Relaxed point defects in YO4Au2Ca2Cl (P-3m1)

Each is one defect in a periodic cell, named by the atoms that it adds and removes. Nearby atoms may have rearranged, and its site needn't be the most stable one. Unless it was free, the lattice is the bulk crystal's, which may come from another functional.

One O vacancy (Au14Ca14Cl7O27Y7, charge +2), loosely relaxed in r2SCAN:
69
Lattice="7.3372 6.3542 0 -1.8343 9.5313 0 0 0 15.3171" pbc="T T T"
Y 1.724 9.506 0.049
Y 0.025 6.253 0.091
Y 3.72 6.423 0.062
Y 3.67 12.698 0.111
O 1.931 5.244 0.907
O 5.58 5.297 0.903
O -0.11 8.405 0.898
O 3.651 8.575 0.879
O 5.452 11.542 0.924
O 1.795 11.679 0.914
Au 1.867 5.309 2.924
Au 5.519 5.255 2.922
Au -0.051 8.455 2.924
Au 3.608 8.545 2.904
Au 1.868 11.619 2.923
Au 5.432 11.593 2.947
Au 1.088 2.674 3.24
O -0.027 2.126 4.889
O 1.807 5.321 4.93
O 5.466 5.271 4.924
O -0.025 8.483 4.931
O 3.633 8.49 4.907
O 1.836 11.606 4.932
O 5.481 11.633 4.95
Ca 5.487 7.414 5.509
Ca 3.64 4.221 5.606
Ca 1.814 7.433 5.614
Ca 5.478 13.76 5.593
Ca -0.029 4.244 5.672
Ca -0.028 10.568 5.688
Ca 3.665 10.576 5.662
Cl 3.654 6.368 7.646
Cl 3.649 12.708 7.638
Cl 1.812 3.183 7.676
Cl -0.01 6.362 7.67
Cl 7.313 6.362 7.657
Cl 1.809 9.519 7.682
Cl 5.498 9.495 7.664
Ca -0.018 2.115 9.745
Ca 1.804 5.303 9.748
Ca 5.491 5.303 9.672
Ca 3.66 8.444 9.748
Ca 5.498 11.633 9.68
Ca 1.81 11.652 9.696
Ca -0.008 8.486 9.76
O 3.658 4.241 10.33
O 3.656 10.585 10.314
O 5.481 13.757 10.323
O -0.023 4.226 10.449
O 1.817 7.413 10.421
O 5.501 7.395 10.447
O -0.014 10.608 10.447
Au 3.718 4.27 12.326
Au 3.586 10.625 12.308
Au 5.49 13.667 12.317
Au 1.815 7.402 12.432
Au -0.006 4.15 12.454
Au 5.561 7.436 12.45
Au -0.087 10.636 12.451
O 3.807 4.327 14.343
O 3.474 10.666 14.323
O 5.521 13.546 14.334
O 0.003 4.092 14.503
O 1.814 7.382 14.457
O 5.61 7.478 14.497
O -0.136 10.643 14.498
Y 2.035 3.283 15.045
Y 5.275 9.651 15.009
Y 5.493 15.617 15.015

One O vacancy (Au14Ca14Cl7O27Y7, charge +1, atomic moments summing to 0.6 μB), loosely relaxed in r2SCAN:
69
Lattice="7.3372 6.3542 0 -1.8343 9.5313 0 0 0 15.3171" pbc="T T T"
Y 0.059 6.318 0.025
Y 3.717 6.415 0.02
Y -1.804 9.397 0.017
Y 1.8 9.54 0.012
O 1.922 5.324 0.923
O 5.51 5.268 0.932
O 0.03 8.413 0.946
O 3.636 8.523 0.933
O 1.884 11.675 0.911
O 5.498 11.682 0.928
Au 0.261 2.1 2.51
Au 1.841 5.262 2.942
Au 5.49 11.648 2.949
Au 1.76 11.668 2.933
Au 5.508 5.262 2.95
Au -0.007 8.463 2.965
Au 3.637 8.504 2.952
O 0.013 2.112 4.672
O 1.812 5.28 4.95
O 1.792 11.656 4.942
O 5.493 5.274 4.957
O -0.021 8.463 4.971
O 3.643 8.476 4.957
O 5.472 11.632 4.956
Ca -0.02 4.188 5.518
Ca 5.526 7.428 5.462
Ca 3.652 4.238 5.626
Ca 1.82 7.397 5.621
Ca -0.045 10.595 5.554
Ca 3.626 10.593 5.616
Ca 5.49 13.745 5.63
Cl 1.785 3.157 7.647
Cl 7.315 6.387 7.646
Cl 5.52 9.502 7.637
Cl -0.016 6.329 7.662
Cl 3.67 6.362 7.658
Cl 1.801 9.533 7.662
Cl 3.648 12.7 7.665
Ca 1.797 5.291 9.721
Ca 5.485 5.308 9.718
Ca 3.668 8.448 9.724
Ca -0.012 8.489 9.726
Ca 1.808 11.635 9.722
Ca 5.499 11.645 9.716
Ca -0.023 2.116 9.771
O 3.645 4.232 10.337
O 3.66 10.577 10.336
O 1.816 7.411 10.363
O 5.487 13.771 10.352
O -0.021 4.233 10.459
O 5.49 7.404 10.481
O -0.021 10.594 10.454
Au 3.675 4.254 12.34
Au 3.667 10.583 12.341
Au 1.833 7.418 12.374
Au 5.518 13.773 12.359
Au -0.001 4.168 12.472
Au 5.575 7.454 12.495
Au -0.074 10.629 12.468
O 3.727 4.296 14.358
O 1.856 7.425 14.392
O 3.651 10.599 14.362
O 5.556 13.753 14.381
O 0.023 4.122 14.516
O 5.652 7.499 14.542
O -0.098 10.652 14.51
Y 1.99 3.263 15.259
Y 5.396 9.622 15.298
Y 3.692 12.722 15.306

One Cl vacancy (Au14Ca14Cl6O28Y7, charge -1), relaxed in r2SCAN:
69
Lattice="7.3372 6.3542 0 -1.8343 9.5313 0 0 0 15.3171" pbc="T T T"
Y 1.833 9.533 0.013
Y 5.503 9.532 0.015
Y 3.667 12.711 0.012
O 0.005 2.121 0.928
O 1.834 5.299 0.909
O 5.497 5.301 0.924
O -0.003 8.466 0.922
O 3.667 8.464 0.944
O 1.826 11.656 0.945
O 5.51 11.657 0.941
Au 1.835 5.295 2.931
Au 0 2.121 2.955
Au 5.5 5.291 2.953
Au 0.006 8.467 2.951
Au 3.702 8.451 2.97
Au 1.803 11.629 2.97
Au 5.506 11.688 2.967
O 1.839 5.294 4.945
O -0.002 2.129 4.968
O 5.494 5.281 4.966
O 3.727 8.444 4.985
O 0.017 8.465 4.964
O 1.786 11.609 4.985
O 5.501 11.71 4.982
Ca -0.009 4.25 5.591
Ca 3.665 4.212 5.594
Ca 1.857 7.414 5.594
Ca 3.674 10.587 5.568
Ca 5.57 7.368 5.726
Ca -0.065 10.55 5.726
Ca 5.509 13.84 5.725
Cl 1.859 3.224 7.656
Cl 0.023 6.298 7.658
Cl 3.604 6.349 7.658
Cl 1.9 9.535 7.65
Cl 5.482 9.588 7.651
Cl 3.645 12.664 7.653
Ca -0.004 2.044 9.583
Ca 5.569 5.336 9.583
Ca -0.067 8.518 9.584
Ca 1.831 5.299 9.74
Ca 3.647 8.472 9.713
Ca 5.514 11.637 9.717
Ca 1.841 11.675 9.713
O 0.004 4.176 10.327
O 3.718 4.278 10.325
O 1.778 7.443 10.323
O 5.487 7.421 10.343
O 0.011 10.605 10.342
O 5.506 13.757 10.342
O 3.666 10.592 10.363
Au 0 4.201 12.342
Au 3.7 4.259 12.34
Au 1.802 7.437 12.338
Au 5.495 7.418 12.356
Au 0.005 10.596 12.355
Au 3.667 10.593 12.376
Au 5.502 13.766 12.355
O -0.008 4.231 14.368
O 3.676 4.233 14.366
O 1.834 7.427 14.364
O 5.504 7.424 14.384
O 0.005 10.589 14.383
O 3.669 10.592 14.398
O 5.495 13.768 14.382
Y 1.834 3.177 15.299
Y -0.002 6.356 15.294
Y 3.67 6.358 15.295
Y 7.336 6.357 15.312

One Ca vacancy (Au14Ca13Cl7O28Y7, charge -2), relaxed in r2SCAN:
69
Lattice="7.3372 6.3542 0 -1.8343 9.5313 0 0 0 15.3171" pbc="T T T"
Y 1.833 3.18 0.028
Y -1.831 9.53 0.022
Y 5.501 9.531 0.02
O 1.85 5.332 0.923
O 5.481 5.276 0.924
O 0.023 8.441 0.921
O 3.63 8.468 0.918
O 1.862 11.639 0.927
O 5.496 11.677 0.926
O -0.003 2.117 0.988
Au 1.829 5.308 2.937
Au 5.49 5.295 2.94
Au 0.017 8.467 2.936
Au 3.662 8.46 2.934
Au 1.842 11.634 2.941
Au 5.511 11.658 2.941
Au -0.001 2.116 2.994
O 1.816 5.293 4.95
O 0.01 8.489 4.949
O 3.681 8.455 4.947
O 0 2.117 5
O 5.488 5.306 4.952
O 1.834 11.628 4.953
O 5.522 11.656 4.953
Ca 3.654 4.222 5.595
Ca 1.836 7.412 5.593
Ca 3.689 10.579 5.595
Ca 5.502 13.786 5.595
Ca -0.002 4.227 5.664
Ca 5.511 7.412 5.663
Ca -0.003 10.595 5.662
Cl 1.864 3.2 7.602
Cl 0.01 6.351 7.605
Cl 3.665 6.363 7.607
Cl 1.827 9.524 7.603
Cl 5.468 9.542 7.602
Cl 3.669 12.708 7.59
Cl 5.508 15.851 7.602
Ca 1.854 5.26 9.706
Ca 5.54 5.349 9.679
Ca -0.043 8.471 9.703
Ca 3.679 8.515 9.705
Ca 5.525 11.595 9.679
Ca 1.775 11.664 9.675
O 3.723 4.237 10.34
O 1.831 7.411 10.279
O 3.644 10.644 10.337
O 5.471 13.726 10.337
O 0.019 4.508 10.477
O 5.252 7.303 10.473
O 0.243 10.43 10.48
Au 3.694 4.228 12.349
Au 1.833 7.413 12.295
Au 3.661 10.619 12.346
Au 5.48 13.757 12.347
Au 0.007 4.378 12.439
Au 5.372 7.361 12.434
Au 0.128 10.509 12.44
O 1.833 7.412 14.332
O 3.652 4.222 14.38
O 3.686 10.584 14.377
O 5.5 13.787 14.379
O 0.001 4.196 14.465
O 5.539 7.432 14.462
O -0.035 10.615 14.465
Y 0.005 6.347 15.238
Y 3.671 6.363 15.235
Y 1.825 9.53 15.235
Y 3.669 12.708 15.267

One Ca vacancy (Au14Ca13Cl7O28Y7, charge -1, atomic moments summing to 0.9 μB), loosely relaxed in r2SCAN:
69
Lattice="7.3372 6.3542 0 -1.8343 9.5313 0 0 0 15.3171" pbc="T T T"
Y 1.839 3.178 0.044
Y 5.499 9.535 0.043
Y 5.502 15.881 0.041
O 1.842 5.321 0.922
O 5.485 5.279 0.92
O 0.019 8.452 0.922
O 3.642 8.465 0.921
O 1.858 11.641 0.922
O 5.497 11.673 0.921
O -0.002 2.118 0.97
Au 1.827 5.305 2.94
Au 5.49 5.296 2.938
Au 0.015 8.473 2.94
Au 3.666 8.456 2.94
Au 1.838 11.633 2.94
Au 5.513 11.657 2.94
Au -0.003 2.119 2.981
O 1.816 5.293 4.95
O 5.489 5.304 4.948
O 0.011 8.489 4.949
O 3.681 8.453 4.949
O 1.835 11.629 4.95
O 5.521 11.656 4.949
O 0 2.118 4.985
Ca 3.654 4.223 5.59
Ca 1.836 7.411 5.593
Ca 3.689 10.578 5.591
Ca 5.504 13.786 5.59
Ca -0.003 4.226 5.657
Ca 5.514 7.411 5.656
Ca -0.004 10.597 5.655
Cl 1.86 3.201 7.615
Cl 0.01 6.344 7.622
Cl 3.671 6.366 7.624
Cl -1.825 9.499 7.613
Cl 1.82 9.528 7.622
Cl 5.47 9.54 7.615
Cl 3.67 12.708 7.605
Ca 1.868 5.27 9.68
Ca 5.559 5.335 9.66
Ca -0.039 8.455 9.681
Ca 3.667 8.523 9.68
Ca 5.502 11.59 9.655
Ca 1.776 11.685 9.659
O 3.73 4.254 10.339
O 1.834 7.411 10.298
O 3.626 10.641 10.338
O 5.484 13.712 10.337
O 0.018 4.489 10.491
O 5.275 7.316 10.487
O 0.215 10.443 10.49
Au 3.692 4.238 12.349
Au 1.836 7.413 12.313
Au 3.652 10.615 12.348
Au 5.489 13.75 12.348
Au 0.005 4.351 12.428
Au 5.392 7.375 12.425
Au 0.104 10.518 12.429
O 1.834 7.413 14.345
O 0.001 4.2 14.431
O 3.648 4.227 14.376
O 5.534 7.432 14.43
O -0.031 10.609 14.433
O 3.686 10.579 14.375
O 5.505 13.789 14.375
Y 0.001 6.358 15.275
Y 3.665 6.354 15.273
Y 1.837 9.528 15.272
Y 3.668 12.709 15.267

One Y vacancy (Au14Ca14Cl7O28Y6, charge -3), relaxed in r2SCAN:
69
Lattice="7.3372 6.3542 0 -1.8343 9.5313 0 0 0 15.3171" pbc="T T T"
Y 1.821 3.144 0.011
Y -0.027 6.372 0.011
Y 3.694 6.36 0.01
O 1.829 5.291 0.938
O 3.686 8.483 1.013
O 1.834 11.619 1.012
O 5.474 11.654 1.01
O -0.003 2.542 1.098
O 5.124 5.078 1.097
O 0.37 8.25 1.097
Au 1.834 5.291 2.951
Au 3.664 8.481 3.009
Au 1.85 11.639 3.008
Au 5.491 11.636 3.008
Au -0.001 2.313 3.053
Au 5.334 5.199 3.051
Au 0.173 8.367 3.052
O 1.836 5.294 4.992
O 3.664 8.477 5.042
O 1.844 11.65 5.041
O 5.501 11.642 5.041
O 0.004 2.117 5.078
O 5.505 5.299 5.076
O -0.002 8.471 5.076
Ca 0.008 4.243 5.597
Ca 3.662 4.237 5.597
Ca 1.837 7.403 5.596
Ca 5.503 7.417 5.589
Ca 0.005 10.589 5.589
Ca 3.67 10.589 5.613
Ca 5.501 13.764 5.588
Cl 1.838 3.184 7.652
Cl 0.004 6.348 7.652
Cl 3.662 6.353 7.652
Cl -1.833 9.531 7.657
Cl 1.842 9.531 7.663
Cl 5.499 9.538 7.663
Cl 3.666 12.702 7.663
Ca 0.002 2.121 9.727
Ca 1.833 5.296 9.703
Ca 5.499 5.297 9.727
Ca 0 8.469 9.728
Ca 3.666 8.481 9.72
Ca 1.842 11.648 9.719
Ca 5.495 11.643 9.72
O 5.506 7.414 10.24
O -0.001 10.586 10.238
O 5.5 13.769 10.239
O 0.002 4.242 10.274
O 3.66 4.235 10.274
O 1.839 7.408 10.274
O 3.667 10.59 10.323
Au 0.009 4.242 12.307
Au 3.648 4.24 12.307
Au 1.834 7.397 12.307
Au 5.327 7.514 12.264
Au 0.166 10.679 12.264
Au 5.501 13.569 12.264
Au 3.665 10.588 12.364
O 5.126 7.626 14.218
O 0.37 10.799 14.219
O 5.498 13.337 14.219
O 0.02 4.222 14.304
O 3.66 4.258 14.303
O 1.81 7.392 14.302
O 3.666 10.586 14.377
Y 1.801 9.517 15.304
Y 5.522 9.503 15.303
Y 3.673 12.735 15.303

One Y vacancy (Au14Ca14Cl7O28Y6, charge -2, atomic moments summing to 0.9 μB), relaxed in r2SCAN:
69
Lattice="7.3372 6.3542 0 -1.8343 9.5313 0 0 0 15.3171" pbc="T T T"
Y 1.828 3.156 0.01
Y -0.019 6.361 0.007
Y 3.683 6.359 0.005
O 1.832 5.293 0.941
O 3.682 8.482 1.001
O 1.836 11.626 1.001
O 5.48 11.652 1
O -0.001 2.52 1.091
O 5.149 5.092 1.086
O 0.349 8.26 1.088
Au 0 2.305 3.038
Au 5.341 5.204 3.033
Au 1.832 5.294 2.955
Au 0.164 8.373 3.036
Au 3.666 8.475 3
Au 1.847 11.64 3
Au 5.494 11.638 3
O 1.834 5.293 4.989
O 5.5 5.295 5.047
O 0.001 8.468 5.049
O 3.664 8.471 5.028
O 1.839 11.65 5.028
O 5.503 11.644 5.029
O 0.003 2.122 5.051
Ca 0.006 4.246 5.615
Ca 3.658 4.234 5.611
Ca 1.84 7.401 5.612
Ca 5.503 7.415 5.591
Ca 0.004 10.588 5.593
Ca 3.669 10.587 5.605
Ca 5.501 13.763 5.592
Cl 0 -0.001 7.658
Cl 1.835 3.18 7.656
Cl 0.003 6.352 7.656
Cl 3.665 6.351 7.655
Cl 1.837 9.533 7.66
Cl 5.499 9.532 7.66
Cl 3.668 12.703 7.659
Ca 0.002 2.121 9.723
Ca 1.833 5.296 9.71
Ca 5.499 5.296 9.723
Ca 0 8.469 9.725
Ca 3.662 8.483 9.703
Ca 5.496 11.638 9.702
Ca 1.845 11.65 9.704
O -0.002 4.24 10.286
O 3.664 4.234 10.288
O 1.839 7.412 10.288
O 5.502 7.416 10.266
O 0.003 10.589 10.269
O 3.668 10.59 10.327
O 5.5 13.763 10.264
Au 0.002 4.241 12.315
Au 3.652 4.241 12.315
Au 1.836 7.406 12.315
Au 5.338 7.509 12.279
Au 0.16 10.679 12.283
Au 5.5 13.578 12.278
Au 3.668 10.587 12.361
O 5.147 7.618 14.226
O 0.348 10.787 14.229
O 5.497 13.358 14.225
O 0.016 4.225 14.314
O 3.66 4.251 14.315
O 1.815 7.396 14.314
O 3.665 10.585 14.374
Y 1.814 9.518 15.31
Y 5.516 9.517 15.307
Y 3.668 12.723 15.306

One Au vacancy (Au13Ca14Cl7O28Y7, charge -1), relaxed in r2SCAN:
69
Lattice="7.3372 6.3542 0 -1.8343 9.5313 0 0 0 15.3171" pbc="T T T"
Y -0.001 0.07 0.039
Y 1.773 3.144 0.042
Y 3.659 6.335 0.014
Y -0.012 6.372 0.015
Y 1.857 9.534 0.011
Y 5.563 9.498 0.041
O -0.001 2.118 0.838
O 1.818 5.297 0.947
O 5.499 5.289 0.942
O 0.009 8.489 0.945
O 3.677 8.463 0.944
O 1.839 11.648 0.941
O 5.497 11.655 0.943
Au 1.851 5.333 2.961
Au 5.493 5.251 2.957
Au 0.032 8.45 2.958
Au 3.634 8.488 2.958
Au 1.874 11.647 2.956
Au 5.459 11.671 2.957
O 1.852 5.315 4.974
O 5.508 5.272 4.971
O 0.008 8.454 4.971
O 3.649 8.488 4.97
O 1.85 11.663 4.969
O 5.477 11.656 4.97
O -0.001 2.119 5.077
Ca -0.001 4.185 5.528
Ca 5.547 7.439 5.529
Ca -0.045 10.62 5.537
Ca 3.668 4.241 5.609
Ca 1.838 7.418 5.628
Ca 3.661 10.59 5.619
Ca 5.51 13.764 5.608
Cl 1.86 3.194 7.682
Cl 0.001 6.344 7.667
Cl 3.681 6.365 7.668
Cl 1.821 9.539 7.67
Cl 5.477 9.548 7.682
Cl 3.669 12.712 7.674
Cl 5.502 15.857 7.681
Ca -0.001 2.122 9.679
Ca 1.839 5.297 9.709
Ca 5.511 5.301 9.718
Ca -0.005 8.472 9.712
Ca 3.667 8.481 9.712
Ca 5.5 11.644 9.717
Ca 1.825 11.66 9.718
O 0.004 4.233 10.333
O 1.834 7.416 10.347
O 5.506 7.423 10.333
O -0.01 10.592 10.334
O 3.659 10.597 10.349
O 3.675 4.246 10.351
O 5.505 13.76 10.351
Au -0.003 4.261 12.349
Au 5.486 7.408 12.349
Au 3.671 4.243 12.368
Au 1.833 7.417 12.365
Au 0.014 10.583 12.35
Au 3.662 10.597 12.367
Au 5.506 13.764 12.369
O 3.66 4.232 14.382
O -0.001 4.292 14.361
O 1.834 7.414 14.383
O 5.456 7.386 14.361
O 0.046 10.568 14.362
O 3.677 10.589 14.379
O 5.505 13.778 14.382
Y 3.668 12.709 15.304

One interstitial O atom (Au14Ca14Cl7O29Y7, charge -2), relaxed in r2SCAN:
71
Lattice="7.3372 6.3542 0 -1.8343 9.5313 0 0 0 15.3171" pbc="T T T"
Y 3.672 6.35 0.065
Y 1.814 3.003 0.412
Y -1.672 9.59 0.412
Y 1.702 9.632 0.395
O 5.505 11.647 0.838
O -0.361 2.274 0.983
O 1.818 5.249 1.02
O 5.548 5.294 1.02
O 0.054 8.073 0.981
O 3.644 8.506 1.021
O 2.16 11.871 0.983
O -0.004 10.586 1.73
Au 5.501 11.644 2.887
Au 1.828 5.3 3.034
Au 5.495 5.287 3.033
Au 0.052 7.935 2.984
Au 3.679 8.482 3.035
Au 6.86 8.719 2.987
Au 2.292 11.931 2.986
Ca 0 10.595 4.104
O 5.504 11.649 4.945
O -0.033 2.139 4.966
O 0.004 8.438 4.962
O 1.867 11.67 4.965
O 1.834 5.331 5.062
O 5.474 5.28 5.059
O 3.701 8.463 5.06
Ca 0 4.229 5.646
Ca 3.662 10.6 5.648
Ca 5.514 13.773 5.636
Ca 3.632 4.207 5.708
Ca 5.548 7.398 5.706
Ca 1.831 7.463 5.705
Cl 1.825 3.205 7.734
Cl -0.023 6.356 7.705
Cl 3.667 6.358 7.728
Cl 1.859 9.531 7.732
Cl 5.51 9.556 7.708
Cl 3.682 12.696 7.707
Cl 5.485 15.865 7.732
Ca 0.01 2.097 9.724
Ca 0.013 8.499 9.725
Ca 1.803 11.655 9.726
Ca 1.835 5.287 9.766
Ca 5.511 5.308 9.766
Ca 3.654 8.481 9.762
Ca 5.503 11.654 9.81
O 0.001 4.214 10.359
O 3.676 4.234 10.376
O 1.824 7.412 10.374
O 5.5 7.428 10.374
O -0.003 10.593 10.41
O 3.645 10.606 10.354
O 5.522 13.785 10.359
Au 0.047 4.148 12.378
Au 3.654 4.262 12.404
Au 1.872 7.418 12.402
Au 5.486 7.393 12.401
Au -0.007 10.583 12.439
Au 3.571 10.591 12.373
Au 5.551 13.852 12.377
O 0.07 4.076 14.374
O 3.634 4.287 14.409
O 1.909 7.42 14.407
O 5.472 7.352 14.406
O -0.003 10.586 14.449
O 3.503 10.603 14.368
O 5.608 13.899 14.374
Y 0.056 6.247 15.12
Y 5.389 9.535 15.127
Y 3.735 12.8 15.123

One interstitial O atom (Au14Ca14Cl7O29Y7, charge -1, atomic moments summing to 0.9 μB), relaxed in r2SCAN:
71
Lattice="7.3372 6.3542 0 -1.8343 9.5313 0 0 0 15.3171" pbc="T T T"
Y 3.66 6.242 0.06
Y 1.838 3.015 0.467
O -0.253 1.962 0.92
O 5.532 5.183 0.942
O 0.002 8.338 0.895
O 3.681 8.408 0.944
O 2.094 11.491 0.931
O 5.482 11.548 0.897
O 1.818 5.298 1.052
O 1.832 2.33 2.619
Au 0.002 8.302 2.903
Au 6.861 8.547 2.92
Au 5.449 11.613 2.935
Au 2.302 11.657 2.934
Au 5.514 5.258 2.964
Au 3.737 8.48 2.976
Au 1.818 5.441 3.066
Ca -0.017 10.79 4.628
O -0.192 2.245 4.945
O -0.019 8.532 4.913
O 5.499 5.338 4.984
O 3.679 8.514 5.005
O 2.006 11.737 4.955
O 5.506 11.72 4.967
O 1.838 5.389 5.082
Ca 1.809 7.526 5.644
Ca 5.511 13.84 5.628
Ca -0.011 4.309 5.652
Ca 3.673 4.28 5.656
Ca 5.478 7.43 5.708
Ca 3.719 10.619 5.694
Cl -0.003 0.019 7.707
Cl 1.832 3.188 7.689
Cl -0.011 6.388 7.696
Cl 3.654 6.362 7.709
Cl 1.832 9.557 7.699
Cl 5.532 9.569 7.713
Cl 3.679 12.743 7.7
Ca 0.02 2.107 9.743
Ca 5.5 5.289 9.748
Ca 0.013 8.512 9.729
Ca 3.65 8.477 9.696
Ca 1.812 11.663 9.719
Ca 1.839 5.273 9.76
Ca 5.536 11.647 9.762
O 5.494 7.424 10.32
O 3.665 10.605 10.283
O 5.525 13.778 10.336
O 0.017 4.214 10.43
O 3.671 4.227 10.438
O 1.827 7.406 10.355
O 0.01 10.605 10.466
Au 5.467 7.345 12.33
Au 3.66 10.539 12.288
Au 5.525 13.735 12.343
Au 1.852 7.36 12.37
Au 0.063 4.159 12.455
Au 3.618 4.172 12.466
Au 0.005 10.603 12.491
O 5.447 7.261 14.333
O 3.651 10.476 14.285
O 5.54 13.688 14.348
O 1.87 7.309 14.382
O 0.082 4.102 14.473
O 3.593 4.131 14.489
O 0.003 10.579 14.519
Y 5.481 9.437 15.207
Y 3.684 12.622 15.207
Y 0.021 6.23 15.303
Y 1.85 9.436 15.311
Y 5.49 15.795 15.294

One interstitial Cl atom (Au14Ca14Cl8O28Y7, charge +1), relaxed in r2SCAN:
71
Lattice="7.3372 6.3542 0 -1.8343 9.5313 0 0 0 15.3171" pbc="T T T"
Y -0.001 0 0.001
Y 1.845 3.201 0.024
Y 3.655 6.349 0.062
Y -0.002 6.35 0.084
O -0.002 2.132 0.885
O 0.023 8.514 0.897
O 3.664 8.521 0.891
O 1.835 11.627 0.921
O 5.475 11.599 0.92
O 1.835 5.281 0.995
O 5.508 5.27 0.955
Au 0.092 2.181 2.891
Au 5.545 5.301 2.938
Au 0.098 8.51 2.902
Au 3.524 8.581 2.892
Au 5.499 11.439 2.919
Au 1.839 11.65 2.942
Au 1.836 5.292 3.01
O 0.094 2.176 4.902
O 5.485 5.285 4.947
O 0.064 8.467 4.907
O 3.496 8.565 4.903
O 5.518 11.399 4.932
O 1.824 5.311 5.017
Ca 5.437 7.587 5.05
O 1.841 11.682 4.956
Ca 5.59 13.582 5.081
Ca 0.028 10.575 5.574
Ca 0.047 4.209 5.744
Ca 3.641 4.24 5.666
Ca 1.816 7.41 5.711
Ca 3.621 10.595 5.71
Cl 6.75 6.01 6.814
Cl 3.649 6.369 7.641
Cl -0.085 6.474 7.65
Cl 3.635 12.692 7.642
Cl 1.866 3.194 7.672
Cl 5.59 9.412 7.667
Cl 1.857 9.519 7.671
Cl -1.232 9.873 8.522
Ca 1.881 5.292 9.6
Ca 3.685 8.478 9.603
Ca 1.863 11.647 9.647
Ca 5.455 11.679 9.569
Ca 5.472 5.312 9.743
Ca -0.09 2.311 10.231
Ca 0.064 8.293 10.29
O 3.679 10.576 10.299
O 3.658 4.205 10.359
O -0.016 4.492 10.385
O 2.01 7.32 10.414
O 5.439 7.422 10.408
O 0.017 10.603 10.368
O 5.403 13.708 10.417
Au 3.666 10.595 12.306
Au 3.659 4.234 12.373
Au 0.006 4.45 12.398
Au 1.985 7.301 12.425
Au 5.405 7.377 12.413
Au -0.051 10.585 12.378
Au 5.402 13.7 12.427
O 3.667 10.604 14.321
O 0.028 4.286 14.396
O 3.666 4.257 14.395
O 1.839 7.364 14.425
O 5.48 7.372 14.417
O -0.006 10.616 14.359
O 5.503 13.753 14.433
Y 5.505 9.535 15.233
Y 1.849 9.536 15.254
Y 3.657 12.684 15.295

One interstitial Cl atom (Au14Ca14Cl8O28Y7, charge -1), relaxed in r2SCAN:
71
Lattice="7.3372 6.3542 0 -1.8343 9.5313 0 0 0 15.3171" pbc="T T T"
Y 3.677 6.348 0.02
Y 1.846 3.142 0.248
Y -1.803 9.539 0.234
Y 1.818 9.538 0.229
O 5.508 11.646 0.805
O -0.268 2.252 0.962
O 1.829 5.308 0.968
O 5.498 5.271 0.967
O 0.019 8.161 0.952
O 3.697 8.474 0.966
O 2.109 11.802 0.967
Cl 0.008 10.58 2.341
Au 5.501 11.649 2.864
Au 1.844 5.312 2.993
Au 5.473 5.307 2.99
Au 0.018 7.858 2.993
Au 3.677 8.479 2.99
Au 6.817 8.761 2.999
Au 2.376 11.932 3.011
O 5.5 11.653 4.917
O -0.105 2.189 5.003
O 1.854 5.292 5.019
O 5.489 5.327 5.014
O -0.011 8.348 4.996
O 3.646 8.471 5.014
O 1.942 11.702 5.013
Ca -0.003 10.589 5.109
Ca -0.012 4.28 5.631
Ca 3.708 10.585 5.645
Ca 5.467 13.744 5.624
Ca 3.678 4.247 5.68
Ca 1.835 7.402 5.676
Ca 5.481 7.427 5.677
Cl 0.021 0.017 7.667
Cl 1.829 3.155 7.673
Cl -0.018 6.345 7.703
Cl 3.666 6.359 7.706
Cl 1.807 9.548 7.672
Cl 5.498 9.554 7.706
Cl 3.685 12.712 7.705
Ca 0.015 2.096 9.733
Ca 1.828 5.296 9.724
Ca 5.502 5.3 9.725
Ca 0.01 8.507 9.732
Ca 3.663 8.479 9.722
Ca 1.797 11.652 9.733
Ca 5.501 11.654 9.78
O 0.005 4.217 10.338
O 1.83 7.417 10.348
O 5.5 7.417 10.349
O 3.643 10.598 10.327
O 5.514 13.79 10.332
O 3.664 4.24 10.353
O -0.004 10.594 10.479
Au 3.59 10.56 12.34
Au 5.517 13.85 12.345
Au 0.065 4.18 12.352
Au 3.627 4.251 12.375
Au 1.871 7.442 12.369
Au 5.512 7.372 12.37
Au -0.002 10.592 12.51
O 3.541 10.55 14.34
O 5.545 13.894 14.345
O 0.107 4.129 14.353
O 3.594 4.251 14.385
O 5.53 7.329 14.38
O 1.905 7.466 14.379
O 0.005 10.589 14.549
Y 0.027 6.302 15.155
Y 5.46 9.531 15.16
Y 3.703 12.742 15.155
